Relaxed structures from a DFT study of Re on Rh's site at the 1/2⟨110⟩ 60° dislocation in Rh (Fm-3m)

They can include metastable forms and reference structures, such as a clean host or a free molecule. Learned potentials proposed many of the starting structures, and made any amorphous part.

The defect in the dipole's cell (ReRh629), relaxed in PBEsol with the first 423 atoms held:
630
Lattice="40.6923 0 -0.6684 1.2043 26.2167 0.6924 0 0 8.0214" pbc="T T T"
Rh 39.639 9.877 -0.299
Rh 22.783 5.244 -0.15
Rh 38.204 7.618 -0.202
Rh 35.098 9.699 -0.171
Rh 36.579 11.949 -0.233
Rh 33.828 0.95 -0.06
Rh 35.337 3.162 -0.056
Rh 27.461 5.187 -0.125
Rh 32.133 5.243 -0.098
Rh 36.815 5.379 -0.078
Rh 24.398 7.395 -0.107
Rh 29.011 7.377 -0.102
Rh 19.806 7.525 -0.113
Rh 33.62 7.463 -0.122
Rh 25.966 9.565 -0.075
Rh 30.534 9.587 -0.102
Rh 21.406 9.667 -0.066
Rh 32.038 11.811 -0.119
Rh 38.6 1.124 0.007
Rh 40.088 3.338 0.003
Rh 2.021 7.829 0.24
Rh 0.868 5.543 0.703
Rh 36.815 22.917 0.705
Rh 38.303 25.131 0.701
Rh 2.701 1.299 0.774
Rh 40.088 20.876 0.786
Rh 41.566 23.092 0.764
Rh 7.524 1.367 0.937
Rh 4.237 3.482 0.891
Rh 40.325 14.306 0.942
Rh 38.699 18.637 0.91
Rh 12.33 1.321 1.006
Rh 9.119 3.534 1.036
Rh 40.47 7.722 1.049
Rh 38.845 12.043 1.031
Rh 37.264 16.377 1.008
Rh 13.991 3.427 1.091
Rh 5.761 5.64 1.101
Rh 37.373 9.78 1.11
Rh 35.793 14.118 1.095
Rh 25.124 5.201 1.198
Rh 29.797 5.202 1.227
Rh 20.435 5.313 1.179
Rh 34.471 5.305 1.249
Rh 15.682 5.508 1.171
Rh 10.679 5.668 1.161
Rh 22.096 7.448 1.227
Rh 26.704 7.371 1.234
Rh 31.317 7.41 1.23
Rh 35.918 7.533 1.186
Rh 17.535 7.624 1.223
Rh 13.092 7.872 1.235
Rh 32.817 9.634 1.207
Rh 34.31 11.87 1.167
Rh 36.211 1.033 1.312
Rh 32.972 3.09 1.255
Rh 37.709 3.246 1.306
Rh 39.172 5.462 1.281
Rh 8.712 7.89 1.279
Rh 23.683 9.601 1.267
Rh 28.251 9.561 1.252
Rh 19.139 9.757 1.275
Rh 14.644 9.988 1.295
Rh 10.167 10.113 1.344
Rh 16.198 12.118 1.341
Rh 4.257 7.856 1.431
Rh 5.706 10.07 1.444
Rh 7.198 12.293 1.428
Rh 11.697 12.292 1.371
Rh 13.247 14.443 1.402
Rh 8.709 14.504 1.432
Rh 14.805 16.59 1.442
Rh 2.382 25.305 1.436
Rh 2.685 12.212 1.54
Rh 4.172 14.444 1.496
Rh 1.112 16.556 1.548
Rh 5.676 16.668 1.478
Rh 10.244 16.691 1.451
Rh 2.59 18.792 1.498
Rh 7.199 18.879 1.478
Rh 11.812 18.861 1.483
Rh 4.077 21.012 1.474
Rh 13.427 21.012 1.526
Rh 8.749 21.069 1.501
Rh 5.6 23.218 1.488
Rh 7.151 25.407 1.544
Rh 1.209 9.975 1.613
Rh 15.054 23.141 1.586
Rh 10.326 23.24 1.551
Rh 11.919 25.398 1.622
Rh 35.906 25.035 1.999
Rh 0.304 1.219 2.051
Rh 1.797 3.434 2.077
Rh 37.731 20.793 2.1
Rh 39.194 23.009 2.075
Rh 40.692 25.222 2.07
Rh 5.11 1.342 2.204
Rh 40.986 18.722 2.196
Rh 9.931 1.367 2.315
Rh 6.673 3.512 2.323
Rh 3.327 5.594 2.303
Rh 41.111 12.137 2.288
Rh 39.531 16.474 2.272
Rh 36.434 18.532 2.334
Rh 14.732 1.227 2.363
Rh 16.392 3.313 2.441
Rh 11.568 3.517 2.406
Rh 39.639 9.877 2.374
Rh 36.579 11.949 2.441
Rh 38.059 14.212 2.351
Rh 22.783 5.244 2.524
Rh 27.461 5.187 2.549
Rh 18.073 5.403 2.511
Rh 13.223 5.612 2.504
Rh 8.193 5.663 2.482
Rh 38.204 7.618 2.472
Rh 35.098 9.699 2.502
Rh 33.828 0.95 2.613
Rh 35.337 3.162 2.617
Rh 32.133 5.243 2.576
Rh 36.815 5.379 2.596
Rh 24.398 7.395 2.567
Rh 29.011 7.377 2.572
Rh 19.806 7.525 2.561
Rh 33.62 7.463 2.552
Rh 15.296 7.746 2.563
Rh 10.905 7.923 2.589
Rh 25.966 9.565 2.599
Rh 30.534 9.587 2.572
Rh 21.406 9.667 2.608
Rh 16.886 9.868 2.619
Rh 32.038 11.811 2.554
Rh 38.6 1.124 2.681
Rh 40.088 3.338 2.677
Rh 6.492 7.859 2.666
Rh 7.936 10.096 2.723
Rh 12.404 10.082 2.652
Rh 18.446 12.002 2.666
Rh 13.949 12.223 2.691
Rh 9.446 12.31 2.731
Rh 15.511 14.36 2.73
Rh 4.946 12.263 2.812
Rh 6.442 14.485 2.795
Rh 10.978 14.492 2.751
Rh 3.393 16.621 2.843
Rh 7.96 16.694 2.798
Rh 12.528 16.655 2.783
Rh 4.893 18.845 2.82
Rh 14.114 18.809 2.823
Rh 9.506 18.885 2.816
Rh 1.739 20.95 2.801
Rh 6.413 21.054 2.822
Rh 3.238 23.165 2.794
Rh 4.764 25.371 2.82
Rh 2.021 7.829 2.913
Rh 3.464 10.04 2.855
Rh 1.901 14.385 2.884
Rh 11.086 21.055 2.852
Rh 7.963 23.243 2.859
Rh 12.687 23.206 2.908
Rh 9.538 25.418 2.928
Rh 14.3 25.339 2.979
Rh 2.701 1.299 3.447
Rh 0.868 5.543 3.376
Rh 36.815 22.917 3.379
Rh 41.566 23.092 3.438
Rh 38.303 25.131 3.375
Rh 40.088 20.876 3.459
Rh 7.524 1.367 3.611
Rh 4.237 3.482 3.565
Rh 40.325 14.306 3.616
Rh 38.699 18.637 3.584
Rh 12.33 1.321 3.679
Rh 9.119 3.534 3.71
Rh 40.47 7.722 3.722
Rh 38.845 12.043 3.705
Rh 37.264 16.377 3.682
Rh 13.991 3.427 3.765
Rh 15.682 5.508 3.845
Rh 5.761 5.64 3.775
Rh 10.679 5.668 3.835
Rh 37.373 9.78 3.784
Rh 34.31 11.87 3.84
Rh 35.793 14.118 3.769
Rh 32.972 3.09 3.929
Rh 25.124 5.201 3.871
Rh 29.797 5.202 3.901
Rh 20.435 5.313 3.852
Rh 34.471 5.305 3.923
Rh 22.096 7.448 3.901
Rh 26.704 7.371 3.908
Rh 31.317 7.41 3.904
Rh 35.918 7.533 3.86
Rh 17.535 7.624 3.897
Rh 13.092 7.872 3.909
Rh 23.683 9.601 3.941
Rh 28.251 9.561 3.926
Rh 32.817 9.634 3.881
Rh 19.139 9.757 3.949
Rh 36.211 1.033 3.985
Rh 37.709 3.246 3.98
Rh 39.172 5.462 3.955
Rh 8.712 7.89 3.953
Rh 14.644 9.988 3.969
Rh 10.167 10.113 4.018
Rh 16.198 12.118 4.015
Rh 11.697 12.292 4.044
Rh 4.257 7.856 4.105
Rh 5.706 10.07 4.117
Rh 7.198 12.293 4.102
Rh 13.247 14.443 4.076
Rh 8.709 14.504 4.106
Rh 14.805 16.59 4.116
Rh 10.244 16.691 4.125
Rh 4.077 21.012 4.148
Rh 2.382 25.305 4.11
Rh 2.685 12.212 4.213
Rh 4.172 14.444 4.17
Rh 1.112 16.556 4.222
Rh 5.676 16.668 4.152
Rh 2.59 18.792 4.172
Rh 7.199 18.879 4.152
Rh 11.812 18.861 4.156
Rh 13.427 21.012 4.2
Rh 8.749 21.069 4.175
Rh 5.6 23.218 4.161
Rh 10.326 23.24 4.225
Rh 7.151 25.407 4.217
Rh 1.209 9.975 4.286
Rh 15.054 23.141 4.26
Rh 11.919 25.398 4.295
Rh 0.304 1.219 4.725
Rh 39.194 23.009 4.749
Rh 35.906 25.035 4.672
Rh 40.692 25.222 4.744
Rh 1.797 3.434 4.751
Rh 37.731 20.793 4.774
Rh 5.11 1.342 4.877
Rh 39.531 16.474 4.946
Rh 40.986 18.722 4.87
Rh 14.732 1.227 5.036
Rh 9.931 1.367 4.989
Rh 6.672 3.512 4.996
Rh 3.327 5.594 4.977
Rh 39.639 9.877 5.048
Rh 41.111 12.137 4.962
Rh 38.059 14.212 5.025
Rh 36.434 18.532 5.008
Rh 16.392 3.313 5.115
Rh 11.568 3.517 5.079
Rh 38.204 7.618 5.146
Rh 36.579 11.949 5.114
Rh 22.783 5.244 5.198
Rh 27.461 5.187 5.223
Rh 32.133 5.243 5.25
Rh 18.073 5.403 5.184
Rh 13.223 5.612 5.177
Rh 8.193 5.663 5.156
Rh 24.398 7.395 5.241
Rh 29.011 7.377 5.246
Rh 19.806 7.525 5.234
Rh 33.62 7.463 5.226
Rh 15.296 7.746 5.237
Rh 30.534 9.587 5.246
Rh 35.098 9.699 5.176
Rh 32.038 11.811 5.228
Rh 33.828 0.95 5.287
Rh 35.337 3.162 5.291
Rh 40.088 3.338 5.35
Rh 36.815 5.379 5.27
Rh 6.492 7.859 5.34
Rh 10.905 7.923 5.263
Rh 25.966 9.565 5.272
Rh 21.406 9.667 5.282
Rh 16.886 9.868 5.293
Rh 12.404 10.082 5.325
Rh 18.446 12.002 5.34
Rh 38.6 1.124 5.354
Rh 7.936 10.096 5.397
Rh 13.949 12.223 5.365
Rh 9.446 12.31 5.404
Rh 15.511 14.36 5.403
Rh 10.978 14.492 5.425
Rh 3.464 10.04 5.529
Rh 4.946 12.263 5.486
Rh 6.442 14.485 5.469
Rh 3.393 16.621 5.517
Rh 7.96 16.694 5.472
Rh 12.528 16.655 5.456
Rh 4.893 18.845 5.494
Rh 14.114 18.809 5.497
Rh 9.506 18.885 5.49
Rh 1.739 20.95 5.475
Rh 6.413 21.054 5.496
Rh 11.086 21.055 5.526
Rh 3.238 23.165 5.468
Rh 7.963 23.243 5.533
Rh 4.764 25.371 5.494
Rh 2.021 7.829 5.587
Rh 1.901 14.385 5.557
Rh 12.687 23.206 5.582
Rh 9.538 25.418 5.602
Rh 14.3 25.339 5.653
Rh 0.868 5.543 6.05
Rh 38.303 25.131 6.049
Rh 2.701 1.299 6.121
Rh 40.088 20.876 6.133
Rh 36.815 22.917 6.052
Rh 41.566 23.092 6.112
Rh 4.237 3.482 6.239
Rh 7.524 1.367 6.284
Rh 40.325 14.306 6.29
Rh 38.699 18.637 6.258
Rh 12.33 1.321 6.353
Rh 13.991 3.427 6.438
Rh 9.119 3.534 6.383
Rh 5.761 5.64 6.449
Rh 40.47 7.722 6.396
Rh 38.845 12.043 6.378
Rh 35.793 14.118 6.442
Rh 37.264 16.377 6.356
Rh 25.124 5.201 6.545
Rh 20.435 5.313 6.526
Rh 15.682 5.508 6.518
Rh 10.679 5.668 6.509
Rh 35.918 7.533 6.533
Rh 37.373 9.78 6.457
Rh 34.31 11.87 6.514
Rh 32.972 3.09 6.603
Rh 29.797 5.202 6.575
Rh 34.471 5.305 6.596
Rh 39.172 5.462 6.629
Rh 22.096 7.448 6.574
Rh 26.704 7.371 6.581
Rh 31.317 7.41 6.577
Rh 17.535 7.624 6.571
Rh 8.712 7.89 6.627
Rh 13.092 7.872 6.583
Rh 23.683 9.601 6.614
Rh 28.251 9.561 6.599
Rh 32.817 9.634 6.554
Rh 19.139 9.757 6.622
Rh 14.644 9.988 6.643
Rh 36.211 1.033 6.659
Rh 37.709 3.246 6.654
Rh 10.167 10.113 6.691
Rh 16.198 12.118 6.689
Rh 11.697 12.292 6.718
Rh 4.257 7.856 6.778
Rh 5.706 10.071 6.791
Rh 7.198 12.293 6.775
Rh 4.172 14.444 6.843
Rh 13.247 14.443 6.75
Rh 8.709 14.504 6.78
Rh 14.805 16.59 6.79
Rh 5.676 16.668 6.826
Rh 10.244 16.691 6.799
Rh 2.59 18.792 6.846
Rh 7.199 18.879 6.826
Rh 11.812 18.861 6.83
Rh 4.077 21.012 6.821
Rh 8.749 21.069 6.848
Rh 5.6 23.218 6.835
Rh 2.382 25.305 6.784
Rh 2.685 12.212 6.887
Rh 1.112 16.556 6.895
Rh 13.427 21.012 6.874
Rh 15.054 23.141 6.934
Rh 10.326 23.24 6.898
Rh 7.151 25.407 6.891
Rh 1.209 9.975 6.96
Rh 11.919 25.398 6.969
Rh 35.906 25.035 7.346
Rh 0.304 1.219 7.398
Rh 1.797 3.434 7.424
Rh 37.731 20.793 7.447
Rh 39.194 23.009 7.422
Rh 40.692 25.222 7.417
Rh 40.986 18.722 7.544
Rh 5.11 1.342 7.551
Rh 41.111 12.137 7.635
Rh 39.531 16.474 7.62
Rh 14.732 1.227 7.71
Rh 9.931 1.367 7.662
Rh 6.672 3.512 7.67
Rh 3.327 5.594 7.651
Rh 38.059 14.212 7.698
Rh 36.434 18.532 7.681
Rh 16.392 3.313 7.788
Rh 11.568 3.517 7.753
Rh 8.193 5.663 7.829
Rh 18.073 5.403 7.858
Rh 13.223 5.612 7.851
Rh 15.296 7.746 7.911
Rh 10.905 7.924 7.936
Rh 6.492 7.859 8.014
Rh 16.886 9.868 7.967
Rh 12.404 10.082 7.999
Rh 18.446 12.002 8.014
Rh 13.949 12.223 8.038
Rh 7.936 10.096 8.07
Rh 9.446 12.31 8.078
Rh 15.511 14.36 8.078
Rh 6.442 14.485 8.143
Rh 10.978 14.492 8.1
Rh 7.96 16.694 8.146
Rh 12.528 16.655 8.131
Rh 1.739 20.95 8.149
Rh 3.238 23.165 8.142
Rh 3.464 10.04 8.202
Rh 4.946 12.263 8.16
Rh 1.901 14.385 8.232
Rh 3.393 16.621 8.191
Rh 4.893 18.845 8.168
Rh 14.114 18.809 8.171
Rh 9.506 18.885 8.164
Rh 6.413 21.054 8.171
Rh 11.086 21.055 8.2
Rh 7.963 23.243 8.207
Rh 4.764 25.371 8.168
Rh 12.687 23.206 8.256
Rh 14.3 25.339 8.327
Rh 9.538 25.418 8.276
Rh 19.528 1.002 -0.281
Rh 24.296 0.858 -0.246
Rh 29.069 0.856 -0.164
Rh 25.886 3.018 -0.174
Rh 21.157 3.114 -0.21
Rh 33.525 14.043 -0.164
Rh 30.61 3.037 -0.111
Rh 27.501 11.754 -0.056
Rh 29.01 13.969 -0.053
Rh 22.965 11.811 -0.027
Rh 24.511 13.966 0.005
Rh 26.035 16.156 0.029
Rh 23.087 18.359 0.142
Rh 27.474 18.405 0.105
Re 25.597 20.59 0.218
Rh 30.448 20.618 0.281
Rh 27.078 22.709 0.332
Rh 22.239 22.81 0.287
Rh 23.895 24.926 0.372
Rh 28.718 24.911 0.447
Rh 31.976 22.772 0.491
Rh 33.511 24.956 0.604
Rh 35.346 20.711 0.674
Rh 17.133 1.113 1.041
Rh 26.678 0.842 1.124
Rh 21.914 0.914 1.069
Rh 23.524 3.051 1.141
Rh 18.782 3.202 1.115
Rh 34.187 18.426 1.135
Rh 31.451 0.887 1.231
Rh 28.249 3.016 1.192
Rh 31.263 13.994 1.237
Rh 32.742 16.215 1.193
Rh 25.233 11.764 1.298
Rh 29.767 11.773 1.254
Rh 20.7 11.893 1.32
Rh 26.762 13.954 1.316
Rh 28.262 16.174 1.326
Rh 22.258 14.025 1.358
Rh 17.763 14.252 1.383
Rh 23.802 16.167 1.395
Rh 19.319 16.382 1.431
Rh 29.707 18.404 1.388
Rh 25.267 18.373 1.474
Rh 20.898 18.5 1.491
Rh 16.402 18.731 1.489
Rh 23.084 20.627 1.538
Rh 18.147 20.851 1.538
Rh 28.004 20.6 1.568
Rh 24.684 22.715 1.627
Rh 19.834 22.933 1.608
Rh 29.546 22.743 1.729
Rh 26.292 24.894 1.735
Rh 21.495 25.015 1.688
Rh 16.69 25.246 1.659
Rh 32.893 20.661 1.758
Rh 31.108 24.914 1.852
Rh 34.419 22.823 1.973
Rh 24.295 0.862 2.427
Rh 19.527 1.002 2.392
Rh 35 16.28 2.437
Rh 29.065 0.853 2.509
Rh 25.887 3.019 2.499
Rh 21.159 3.111 2.465
Rh 33.525 14.042 2.51
Rh 30.612 3.04 2.563
Rh 22.964 11.81 2.647
Rh 27.5 11.755 2.617
Rh 29.011 13.968 2.62
Rh 30.499 16.188 2.605
Rh 31.949 18.397 2.617
Rh 24.511 13.963 2.679
Rh 20.01 14.133 2.709
Rh 26.038 16.139 2.705
Rh 21.56 16.257 2.754
Rh 17.068 16.497 2.775
Rh 23.092 18.368 2.822
Rh 27.481 18.367 2.777
Rh 18.666 18.628 2.828
Rh 25.586 20.591 2.86
Rh 20.532 20.74 2.884
Rh 15.78 20.944 2.871
Rh 17.437 23.049 2.934
Rh 30.479 20.618 2.963
Rh 27.119 22.738 3.023
Rh 22.244 22.809 2.958
Rh 19.088 25.133 3.009
Rh 23.884 24.943 3.053
Rh 28.699 24.897 3.116
Rh 31.989 22.776 3.167
Rh 35.343 20.711 3.348
Rh 33.515 24.959 3.277
Rh 21.911 0.918 3.745
Rh 17.134 1.112 3.715
Rh 26.677 0.843 3.797
Rh 23.525 3.051 3.816
Rh 18.781 3.203 3.789
Rh 34.188 18.424 3.808
Rh 31.45 0.888 3.904
Rh 28.249 3.015 3.865
Rh 29.768 11.775 3.928
Rh 31.263 13.995 3.911
Rh 32.743 16.215 3.867
Rh 25.233 11.762 3.972
Rh 20.7 11.893 3.993
Rh 26.763 13.947 3.992
Rh 22.259 14.027 4.032
Rh 28.268 16.167 4
Rh 17.763 14.252 4.057
Rh 23.803 16.169 4.07
Rh 19.319 16.382 4.104
Rh 25.281 18.354 4.145
Rh 29.711 18.401 4.06
Rh 20.897 18.501 4.163
Rh 16.399 18.73 4.163
Rh 23.025 20.63 4.221
Rh 28.045 20.596 4.243
Rh 18.138 20.851 4.214
Rh 24.659 22.736 4.313
Rh 19.829 22.934 4.283
Rh 16.69 25.245 4.332
Rh 32.905 20.662 4.436
Rh 29.556 22.749 4.404
Rh 26.281 24.894 4.407
Rh 21.49 25.014 4.362
Rh 31.112 24.917 4.524
Rh 34.419 22.825 4.648
Rh 24.295 0.861 5.103
Rh 19.527 1.002 5.067
Rh 21.158 3.112 5.137
Rh 35 16.28 5.111
Rh 29.066 0.854 5.182
Rh 25.886 3.018 5.173
Rh 30.613 3.04 5.236
Rh 33.524 14.043 5.184
Rh 22.964 11.811 5.321
Rh 27.5 11.756 5.291
Rh 29.011 13.968 5.296
Rh 30.5 16.188 5.28
Rh 31.949 18.396 5.292
Rh 24.511 13.964 5.353
Rh 20.01 14.133 5.382
Rh 26.038 16.145 5.373
Rh 21.56 16.258 5.428
Rh 17.068 16.497 5.449
Rh 27.481 18.373 5.448
Rh 23.094 18.368 5.488
Rh 18.666 18.628 5.502
Rh 15.78 20.943 5.545
Rh 25.59 20.609 5.6
Rh 30.478 20.617 5.622
Rh 20.531 20.738 5.55
Rh 22.243 22.805 5.637
Rh 17.436 23.048 5.61
Rh 27.126 22.749 5.676
Rh 23.881 24.944 5.713
Rh 19.088 25.133 5.684
Rh 31.985 22.777 5.84
Rh 28.701 24.9 5.793
Rh 35.342 20.712 6.021
Rh 33.515 24.959 5.951
Rh 21.914 0.913 6.421
Rh 17.133 1.113 6.388
Rh 26.678 0.843 6.471
Rh 28.249 3.016 6.539
Rh 23.524 3.051 6.49
Rh 18.782 3.202 6.463
Rh 32.742 16.215 6.542
Rh 34.187 18.426 6.484
Rh 31.452 0.888 6.577
Rh 25.233 11.764 6.646
Rh 29.767 11.773 6.602
Rh 31.262 13.994 6.585
Rh 20.7 11.894 6.667
Rh 22.258 14.026 6.706
Rh 26.761 13.954 6.667
Rh 17.763 14.252 6.731
Rh 23.802 16.169 6.746
Rh 28.264 16.174 6.674
Rh 29.704 18.413 6.738
Rh 19.318 16.382 6.778
Rh 25.272 18.37 6.816
Rh 20.899 18.501 6.834
Rh 16.401 18.731 6.838
Rh 23.09 20.63 6.903
Rh 28.002 20.612 6.921
Rh 18.146 20.851 6.889
Rh 24.69 22.719 7.004
Rh 19.833 22.932 6.957
Rh 21.494 25.015 7.036
Rh 16.69 25.246 7.006
Rh 32.889 20.662 7.107
Rh 29.55 22.75 7.079
Rh 26.295 24.898 7.082
Rh 31.111 24.917 7.198
Rh 34.416 22.822 7.322
Rh 35 16.28 7.785
Rh 30.497 16.19 7.953
Rh 31.946 18.401 7.967
Rh 20.009 14.132 8.056
Rh 21.558 16.255 8.101
Rh 17.069 16.497 8.123
Rh 18.669 18.628 8.175
Rh 20.564 20.737 8.227
Rh 15.779 20.943 8.219
Rh 17.436 23.048 8.283
Rh 19.088 25.133 8.357
